Relaxed crystal structures

Rb3AuO (P63/mmc), relaxed in r2SCAN+rVV10:
{"group": "P6_3/mmc", "cell": {"a": 7.313, "c": 6.802}, "sites": [["Rb", "6h", 0.8399, 0.6798, 0.25], ["Au", "2c", "1/3", "2/3", 0.25], ["O", "2a", 0, 0, 0]]}

Cs3AgO (P63/mmc), relaxed in r2SCAN+rVV10:
{"group": "P6_3/mmc", "cell": {"a": 7.885, "c": 7.039}, "sites": [["Cs", "6h", 0.8411, 0.6822, 0.25], ["Ag", "2c", "1/3", "2/3", 0.25], ["O", "2a", 0, 0, 0]]}

Cs3NaO (P63/mmc), relaxed in r2SCAN+rVV10:
{"group": "P6_3/mmc", "cell": {"a": 9.194, "c": 7.32}, "sites": [["Cs", "6h", 0.8638, 0.7276, 0.25], ["Na", "2c", "1/3", "2/3", 0.25], ["O", "2a", 0, 0, 0]]}

Au3OI (R3m), relaxed in r2SCAN+rVV10:
{"group": "R3m", "cell": {"a": 7.254, "c": 7.296}, "sites": [["Au", "9b", 0.1501, 0.3002, 0.111], ["I", "3a", 0, 0, 0.5962], ["O", "3a", 0, 0, 0.0029]]}

Cs3AuO (R3c), relaxed in r2SCAN+rVV10:
{"group": "R3c", "cell": {"a": 8.128, "c": 18.897}, "sites": [["Cs", "18b", 0.4427, 0.0094, 0.25], ["Au", "6a", 0, 0, 0.2522], ["O", "6a", 0, 0, 0.0166]]}

Cs3AuO (R-3), relaxed in r2SCAN+rVV10:
{"group": "R-3", "cell": {"a": 7.575, "c": 22.237}, "sites": [["Cs", "18f", 0.3298, 0.1374, 0.247], ["Au", "6c", 0, 0, 0.3847], ["O", "6c", 0, 0, 0.1678]]}

Hg3OCl (P-1), relaxed in r2SCAN+rVV10:
{"group": "P-1", "cell": {"a": 6.819, "b": 6.306, "c": 6.021, "alpha": 72.29, "beta": 86.89, "gamma": 71.03}, "sites": [["Hg", "2i", 0.0518, 0.2773, 0.0092], ["Hg", "2i", 0.396, 0.659, 0.3186], ["Hg", "2i", 0.3938, 0.9648, 0.6843], ["Cl", "2i", 0.0036, 0.7558, 0.4728], ["O", "2i", 0.243, 0.9112, 0.0037]]}

Hg3OI (P-1), relaxed in r2SCAN+rVV10:
{"group": "P-1", "cell": {"a": 8.974, "b": 6.843, "c": 5.924, "alpha": 70.44, "beta": 95.74, "gamma": 61.25}, "sites": [["Hg", "2i", 0.1203, 0.3112, -0.0169], ["Hg", "2i", 0.3959, 0.5995, 0.1224], ["Hg", "2i", 0.4408, 1.021, 0.6832], ["I", "2i", 0.1755, 0.6943, 0.4231], ["O", "2i", 0.3357, 1.002, -0.0138]]}

Hg3OCl (P-1), relaxed in r2SCAN+rVV10:
{"group": "P-1", "cell": {"a": 7.059, "b": 5.875, "c": 6.037, "alpha": 76.71, "beta": 91.79, "gamma": 79.26}, "sites": [["Hg", "2i", 0.075, 0.2887, 0.9834], ["Hg", "2i", 0.3935, 0.5731, 0.1508], ["Hg", "2i", 0.388, -0.0048, 0.6624], ["Cl", "2i", 0.2178, 0.599, 0.4931], ["O", "2i", 0.2204, 0.9631, 0.9412]]}

Hg3OI (C2/m), relaxed in r2SCAN+rVV10:
{"group": "C2/m", "cell": {"a": 12.968, "b": 11.231, "c": 3.909, "beta": 96.16}, "sites": [["Hg", "4i", 0.0975, 0, -0.0012], ["Hg", "8j", 0.2825, 0.16, 0.6895], ["I", "4g", 0, 0.3108, 0], ["O", "4i", 0.2576, 0, 0.9927]]}
